Relaxed structures from a DFT study of an O vacancy near the interface of HfO2/SiO2 on Si(110)

They can include metastable forms and reference structures, such as a clean host or a free molecule. Learned potentials proposed many of the starting structures, and made any amorphous part.

A periodic cell (H8Hf68O259Si244), relaxed in HSE06:
579
Lattice="10.8885 11.549 0 -10.8885 11.549 0 -0.6497 0.8591 35.8661" pbc="T T T"
Si 2.393 5.864 0.19
Si 2.404 17.414 0.2
Si -2.87 6.006 0.303
Si 1.168 7.918 0.326
Si -4.176 7.983 0.275
Si 6.711 7.985 0.275
Si -8.342 9.875 0.276
Si 2.538 9.872 0.257
Si -2.985 10.046 0.344
Si 7.899 10.05 0.347
Si -2.865 17.562 0.296
Si -4.12 15.522 0.372
Si 6.762 15.522 0.371
Si 1.185 19.469 0.354
Si -4.385 11.938 0.54
Si 6.495 11.943 0.524
Si -2.779 13.606 0.53
Si 8.105 13.609 0.541
Si -8.301 13.695 0.487
Si 2.587 13.695 0.479
Si 1.108 3.95 0.557
Si -9.655 11.783 0.586
Si 1.229 11.785 0.566
Si 1.112 15.501 0.557
Si 3.926 5.97 2.091
Si 3.93 17.518 2.1
Si -5.579 7.913 2.197
Si 5.303 7.914 2.192
Si -6.994 9.805 2.24
Si 3.884 9.804 2.229
Si -1.551 5.987 2.29
Si -0.169 7.924 2.292
Si -1.559 9.861 2.273
Si -5.536 15.626 2.287
Si 5.35 15.621 2.288
Si -1.548 17.536 2.286
Si -0.167 19.474 2.305
Si -1.562 21.41 2.277
Si -1.454 2.106 2.44
Si -5.705 11.761 2.415
Si 5.177 11.76 2.402
Si -6.954 13.734 2.39
Si -1.448 13.654 2.43
Si 3.929 13.732 2.387
Si -0.128 0.179 2.467
Si -0.197 4.063 2.46
Si -0.122 11.726 2.458
Si -0.193 15.612 2.459
Si 2.59 5.991 4.118
Si 2.591 17.541 4.123
Si -2.881 6 4.221
Si -4.268 7.897 4.17
Si 1.189 7.896 4.213
Si 6.616 7.898 4.167
Si -8.32 9.798 4.207
Si -2.893 9.813 4.213
Si 2.567 9.798 4.203
Si 7.991 9.813 4.215
Si 6.637 11.738 4.243
Si -4.228 15.626 4.235
Si 6.659 15.625 4.237
Si -2.882 17.55 4.215
Si 1.19 19.445 4.223
Si 1.208 4.093 4.314
Si -9.641 11.738 4.314
Si -4.245 11.739 4.251
Si 1.248 11.737 4.309
Si -8.347 13.711 4.275
Si -2.904 13.674 4.263
Si 2.54 13.71 4.274
Si 7.979 13.672 4.272
Si 1.209 15.643 4.315
Si -1.527 5.988 6.144
Si 3.915 5.98 6.094
Si -5.608 7.892 6.101
Si 5.279 7.892 6.099
Si -6.952 9.815 6.13
Si -1.528 9.811 6.143
Si 3.936 9.814 6.128
Si 5.278 11.749 6.147
Si -5.604 15.612 6.137
Si 5.284 15.614 6.139
Si -1.528 17.538 6.141
Si 3.915 17.53 6.099
Si -1.53 21.36 6.146
Si -1.522 2.13 6.185
Si -0.166 4.068 6.224
Si -0.148 7.895 6.152
Si -5.609 11.749 6.152
Si -0.168 11.743 6.161
Si 10.719 11.742 6.165
Si -6.954 13.686 6.159
Si -1.52 13.68 6.178
Si 3.934 13.687 6.158
Si -0.166 15.618 6.223
Si -0.15 19.444 6.157
Si -2.899 5.983 8.044
Si -4.277 7.888 8.029
Si 6.611 7.888 8.027
Si -9.662 11.742 8.03
Si 1.229 11.743 8.026
Si -2.901 17.53 8.04
Si 1.211 4.049 8.14
Si 2.578 5.963 8.061
Si 1.231 7.903 8.059
Si -8.305 9.822 8.063
Si -2.913 9.808 8.059
Si 2.585 9.823 8.063
Si 7.973 9.808 8.062
Si -4.255 11.751 8.067
Si 6.632 11.752 8.063
Si -8.316 13.679 8.073
Si -2.888 13.678 8.101
Si 2.574 13.681 8.073
Si 7.999 13.679 8.108
Si -4.251 15.598 8.06
Si 1.211 15.599 8.14
Si 6.638 15.6 8.062
Si 2.578 17.514 8.066
Si 1.229 19.452 8.063
Si -1.47 5.994 9.902
Si -5.641 7.882 9.948
Si 5.247 7.882 9.945
Si -0.188 11.725 9.861
Si -1.474 17.542 9.898
Si -0.193 23.274 9.865
Si -1.484 2.12 10.014
Si 3.916 5.927 10.022
Si -0.136 7.915 9.963
Si -6.978 9.821 10.023
Si -1.534 9.814 9.966
Si 3.914 9.822 10.024
Si -5.622 11.748 9.978
Si 5.268 11.751 9.973
Si -6.997 13.68 10.019
Si -1.481 13.668 10.005
Si 3.894 13.683 10.019
Si -5.584 15.57 9.999
Si 5.308 15.574 10.002
Si 3.915 17.478 10.028
Si -0.141 19.463 9.964
Si -1.537 21.362 9.971
Si -0.16 4.067 10.068
Si -0.161 15.617 10.067
Si -9.769 11.724 11.748
Si 1.132 11.72 11.74
Si -2.796 5.992 11.79
Si -4.181 7.871 11.769
Si 6.701 7.875 11.77
Si 6.67 11.766 11.846
Si -8.521 13.709 11.846
Si 2.369 13.711 11.845
Si -4.034 15.563 11.793
Si 6.859 15.567 11.795
Si -2.809 17.54 11.78
Si 1.248 7.86 11.867
Si -8.376 9.834 11.95
Si -2.856 9.818 11.923
Si 8.029 9.819 11.93
Si -4.22 11.763 11.851
Si 1.237 19.407 11.871
Si 2.543 5.931 11.971
Si 2.527 9.834 11.958
Si -2.78 13.599 11.963
Si 8.11 13.602 11.978
Si 2.542 17.483 11.978
Si 1.031 4.061 12.12
Si 1.031 15.612 12.119
Si -5.517 15.646 13.516
Si 5.374 15.647 13.514
Si -5.739 11.973 13.602
Si 5.156 11.979 13.597
Si -7.05 13.886 13.588
Si 3.841 13.888 13.587
Si -5.506 7.998 13.661
Si 5.381 7.999 13.668
Si -6.798 9.91 13.713
Si 4.101 9.918 13.734
Si -0.121 11.685 13.683
Si -0.136 23.242 13.695
Si -1.604 5.98 13.793
Si 4.069 6.001 13.777
Si -0.076 7.768 13.771
Si -1.4 9.668 13.817
Si -1.622 17.523 13.781
Si 4.07 17.549 13.783
Si -0.099 19.311 13.768
Si -1.412 21.221 13.834
Si -1.664 1.884 14.108
Si -0.44 3.979 14.143
Si -1.646 13.427 14.076
Si -0.451 15.527 14.131
O -9.66 11.833 14.663
O 1.235 11.817 14.663
H 5.876 12.229 14.846
H -2.591 6.194 14.886
H -5.035 12.211 14.863
H -2.608 17.73 14.877
O -4.546 8.32 14.952
O 6.345 8.315 14.958
O -7.598 14.331 15.111
O 3.297 14.33 15.113
O 0.822 7.792 15.179
O -5.263 15.511 15.184
O 5.635 15.507 15.181
O 0.792 19.306 15.18
O 3.5 5.476 15.263
O -2.137 9.298 15.252
O -7.069 9.674 15.329
O 3.511 17.022 15.273
O -2.152 20.861 15.271
O 3.861 9.702 15.36
O -2.611 12.988 15.362
O 8.249 13.002 15.393
O 0.259 4.229 15.646
O 0.214 15.768 15.648
Si -6.789 15.587 15.824
Si 4.113 15.581 15.828
Si -3.61 9.203 15.918
Si 7.262 9.209 15.934
O -4.019 10.767 16.091
O 6.844 10.772 16.109
Si -9.641 11.495 16.23
Si 1.25 11.509 16.236
O 0.421 10.131 16.395
O 0.416 21.664 16.356
Si 0.919 8.601 16.563
Si -3.23 12.103 16.592
Si 7.618 12.114 16.62
Si 0.896 20.133 16.551
Si -7.464 9.851 16.861
Si 3.442 9.888 16.886
O -8.203 11.295 16.922
O 2.691 11.324 16.927
O -10.385 12.656 17.005
O 0.518 12.69 16.992
O 2.396 20.172 17.147
Si -0.12 4.484 17.184
O 2.42 8.653 17.164
Si -0.166 16.027 17.186
O -3.688 8.466 17.336
O -1.47 5.371 17.35
O 7.167 8.471 17.353
O -6.86 15.486 17.411
O 4.054 15.47 17.416
O -1.526 16.898 17.36
O -4.298 12.968 17.468
O 6.539 12.956 17.514
O -2.07 11.616 17.613
O 8.783 11.63 17.637
O -0.032 7.991 17.688
O -0.075 19.562 17.681
O -0.479 3.14 17.998
O 1.07 5.214 18.009
O -6.366 9.831 18.045
O -0.487 14.686 18.022
O 1.016 16.788 17.987
O 4.514 9.892 18.097
Si 0.465 1.906 18.38
Si 0.481 13.463 18.384
O -3.824 5.86 18.639
Si -2.234 5.733 18.704
Si -2.27 17.283 18.718
O -3.858 17.416 18.661
Si -4.341 13.33 19.049
O -8.972 13.858 18.986
O 1.932 13.865 18.992
Si 6.519 13.34 19.096
O -1.899 7.307 19.154
Hf -4.029 7.908 19.163
Si -0.401 7.976 19.238
O -1.926 18.859 19.16
Hf -4.058 19.461 19.182
Si -0.426 19.529 19.232
O -3.564 14.691 19.34
O 7.317 14.698 19.339
Hf -7.242 15.237 19.324
Hf 3.653 15.268 19.33
Hf -1.745 11.107 19.475
Hf 9.105 11.117 19.496
O -0.122 1.004 19.625
Si 1.244 5.509 19.615
O -6.113 7.81 19.616
Si -6.668 9.381 19.595
Si 4.21 9.446 19.648
O -0.091 12.537 19.619
O -5.872 13.578 19.625
Si 1.223 17.067 19.591
O 4.758 7.875 19.659
O 5.015 13.605 19.736
O 2.807 17.092 19.809
O 2.825 5.554 19.877
O -3.13 9.579 19.865
O 7.695 9.603 19.873
O -3.625 12.125 19.918
O 0.571 6.942 19.998
O -0.489 9.416 19.965
O 7.25 12.14 19.955
O 0.562 18.508 19.985
O -0.535 20.961 19.979
O -1.884 4.964 20.083
O -8.167 9.645 20.054
O 2.719 9.767 20.119
O -1.922 16.531 20.107
O 0.577 4.323 20.479
O 0.545 15.906 20.478
O -5.875 16.296 20.46
O 5.017 16.325 20.505
Hf -3.893 4.539 20.716
O -5.626 10.014 20.655
O 5.207 10.092 20.742
Hf -3.914 16.063 20.728
O -4.176 6.707 21.018
Hf -9.291 13.021 21.037
O -4.253 18.241 21.05
Hf 1.627 13.004 21.05
O -7.856 14.468 21.122
O 3.003 14.495 21.114
Hf 4.449 6.572 21.414
Hf 4.505 18.192 21.431
O 8.998 11.249 21.531
O -1.851 11.259 21.51
O -7.733 11.911 21.459
Hf -3.963 10.688 21.554
Hf 6.892 10.735 21.59
O 3.19 12.021 21.756
Hf -6.264 13.458 21.822
Hf -0.794 4.637 21.919
Hf -0.803 16.237 21.933
O 3.082 7.93 22.014
Hf -8.441 9.975 22.044
O -10.185 11.216 21.983
O 0.74 11.188 21.974
Hf 4.601 13.657 21.954
O -4.517 14.552 22.044
O 3.097 19.506 22.032
O -1.353 7.448 22.106
Hf 2.498 9.984 22.125
O 6.405 14.603 22.061
O -1.395 18.935 22.127
Hf -0.89 9.428 22.241
Hf -0.953 20.937 22.225
O -2.806 5.003 22.512
O -2.849 16.533 22.548
O -3.082 9.209 22.649
O -5.212 11.895 22.558
O 5.671 12.02 22.615
O -3.156 20.705 22.584
O -1.415 2.857 22.69
O -1.414 14.43 22.682
O 1.058 2.14 22.838
Hf -3.157 7.108 22.82
O 1.045 13.688 22.812
O 3.401 17.127 22.787
O 3.447 5.556 22.901
O 0.958 8.769 22.939
Hf -3.21 18.616 22.851
O 0.908 20.304 22.871
O 0.516 5.538 22.978
O 0.534 17.092 22.993
O -5.282 7.44 23.092
O 5.546 7.306 23.203
Hf -0.711 12.42 23.226
Hf -0.701 0.873 23.259
Hf 1.772 6.962 23.446
Hf 1.777 18.538 23.448
O -7.103 13.627 23.62
O -7.186 10.082 23.687
O 3.815 10.053 23.736
Hf -3.298 14.406 23.698
O 3.771 14.433 23.711
O -2.626 12.507 23.85
Hf 7.605 14.457 23.751
O -1.054 10.506 23.89
O 8.275 12.536 23.927
O -1.11 22.021 23.874
O 5.969 16.258 24.441
Hf -6.088 11.827 24.532
Hf 4.008 16.403 24.523
Hf -6.044 8.596 24.57
Hf 4.929 8.601 24.634
O -4.705 10.204 24.613
O 6.312 10.189 24.619
Hf 4.981 11.741 24.575
O -2.54 6.629 24.733
Hf -8.887 13.837 24.721
Hf 1.925 13.857 24.727
Hf -6.677 16.967 24.749
O -4.771 13.389 24.8
O 6.069 13.449 24.802
O -2.589 18.334 24.804
O 3.313 18.686 24.83
O 3.301 7.321 24.857
O -10.664 12.722 25.026
O 0.219 12.72 24.997
O 2.395 4.295 25.236
Hf -2.679 10.564 25.338
O 3.143 12.332 25.267
O 2.083 15.838 25.253
O 0.714 6.755 25.36
Hf 8.311 10.588 25.406
O -7.901 12.216 25.43
O 0.649 18.371 25.367
O -2.947 3.536 25.647
O -3.004 15.138 25.579
O -1.369 9.112 25.89
O -5.2 18.479 25.913
Hf -3.777 5.472 26.008
O -5.027 7.131 25.968
O -1.127 20.83 26.024
Hf -1.1 7.279 26.096
Hf -3.698 16.97 26.056
Hf -1.102 18.949 26.149
O -1.945 11.994 26.413
O -6.443 9.262 26.548
O 8.883 12.061 26.506
O 4.6 9.262 26.618
O 5.283 11.822 26.64
O -5.718 11.889 26.628
O 3.891 16.976 26.632
Hf -4.567 13.925 26.732
O 3.839 5.54 26.807
Hf 1.747 5.668 26.831
Hf 6.457 13.912 26.752
Hf 1.74 17.244 26.784
O 1.613 13.615 26.88
O -9.311 13.663 26.934
O 7.383 9.818 27.04
Hf -0.093 12.086 27.03
O -3.571 9.97 27.057
Hf -10.986 12.109 27.073
O 4.412 14.123 27.206
O -2.326 6.143 27.328
O -6.536 14.17 27.289
Hf -6.457 7.368 27.406
O 1.741 10.836 27.381
Hf 3.256 12.364 27.418
O 6.231 15.83 27.415
O -4.691 15.874 27.421
O -2.33 17.768 27.372
Hf 4.441 7.43 27.534
O -9.185 10.874 27.473
Hf -7.685 12.38 27.485
O 0.137 4.688 27.576
O 2.436 7.584 27.64
O 0.127 16.264 27.576
O 2.413 19.108 27.601
Hf -5.238 10.253 27.857
O -0.133 7.439 27.959
Hf 5.803 10.275 27.96
O -0.154 19.007 28.012
Hf 1.102 9.063 28.299
Hf 1.098 20.616 28.298
O -0.435 13.338 28.449
Hf 4.393 15.761 28.415
O 2.45 16.116 28.446
O -0.446 1.777 28.518
O 2.436 4.574 28.539
O -0.507 10.471 28.471
O -4.023 13.224 28.463
O 6.806 13.177 28.526
Hf -6.506 15.806 28.496
O -0.533 22.027 28.498
Hf 1.024 3.053 28.749
Hf 1.026 14.62 28.688
O -5.584 8.54 28.885
Hf -1.141 5.697 28.982
O 5.38 8.579 28.985
O -6.596 11.467 29.049
O 4.292 11.468 29.019
Hf -1.114 17.274 29.002
O 4.889 17.648 28.988
O -5.977 17.685 29.089
O 2.613 13.397 29.266
O -8.291 13.396 29.351
O -2.646 4.638 29.74
O -2.818 11.349 29.673
O 7.993 11.294 29.672
Si -1.361 10.695 29.844
O -2.644 16.241 29.751
Si -1.411 22.212 29.849
Si -3.557 12.762 29.929
Si 7.287 12.725 29.986
O 0.163 4.385 30.147
O 1.735 8.983 30.101
O 0.194 15.912 30.138
O 1.719 20.528 30.102
O 4.662 14.869 30.318
O -1.63 9.243 30.402
O -6.214 14.895 30.356
O -1.704 20.747 30.359
O -1.188 6.791 30.625
Hf -5.542 7.269 30.587
Hf -6.776 12.72 30.624
Hf 4.082 12.714 30.594
O -2.542 13.803 30.606
O 8.318 13.757 30.643
Hf 5.37 7.27 30.698
O -1.136 18.329 30.679
O -0.434 11.548 30.85
O -4.841 12.529 30.872
O 6.007 12.486 30.928
O -0.518 23.06 30.885
O -3.685 7.64 30.986
Si -2.733 3.76 31.082
Si -2.715 15.34 31.079
O -3.655 19.119 31.106
Si -2.124 7.955 31.207
Si -2.094 19.479 31.247
O -6.902 8.426 31.366
O 3.981 8.433 31.414
Si 2.387 8.509 31.519
Si 2.398 20.061 31.51
O 0.401 2.343 31.625
Si 0.029 3.926 31.712
O 0.433 13.9 31.667
Si 0.055 15.48 31.712
Si 5.178 15.631 31.708
O 4.843 17.182 31.667
Si -5.688 15.633 31.754
O -6.04 17.182 31.755
O 1.795 7.057 31.924
O -4.092 15.481 31.901
O 6.771 15.466 31.885
O 1.805 18.618 31.938
O -1.52 4.105 32.123
O 3.279 11.793 32.128
Si -11.121 12.473 32.13
Si -0.217 12.48 32.133
O -1.495 15.669 32.117
O -7.562 11.798 32.164
O 1.089 4.675 32.67
O 1.975 9.531 32.686
O 1.105 16.241 32.671
O 2.009 21.088 32.681
O -1.942 8.319 32.772
O -6.452 14.681 32.845
O 4.411 14.708 32.825
O -1.864 19.921 32.784
O -1.607 12.675 32.931
O 9.286 12.69 32.953
Si 2.271 11.047 33.148
O -10.016 11.818 33.086
O 0.854 11.809 33.12
Si 1.281 6.21 33.188
Si -8.6 11.054 33.152
Si 1.296 17.77 33.2
O -0.187 6.638 33.67
O -0.168 18.196 33.703
Si -1.323 7.682 34.095
Si -1.297 19.252 34.115
O 2.263 6.42 34.481
Si -1.928 12.712 34.507
Si 8.971 12.713 34.527
Si -6.53 14.627 34.472
Si 4.358 14.64 34.453
O 2.28 17.975 34.493
O -8.157 10.965 34.72
O 2.741 10.957 34.709
O -2.465 6.884 34.91
H 5.163 8.809 34.948
O -2.716 11.346 34.902
O 8.176 11.348 34.911
O -2.744 14.051 34.933
O -8.072 14.633 34.95
O 2.82 14.638 34.946
O -2.467 18.46 34.896
H -5.727 8.807 34.951
O -0.64 8.836 35.004
O -5.85 13.259 35.024
O 5.046 13.272 34.999
O 8.166 14.056 34.957
O -5.77 15.975 34.977
O 5.122 15.983 34.967
O -0.625 20.397 35.037
O -0.495 1.241 35.246
O -0.514 12.81 35.241
H -0.483 4.634 35.284
H -0.483 16.19 35.286
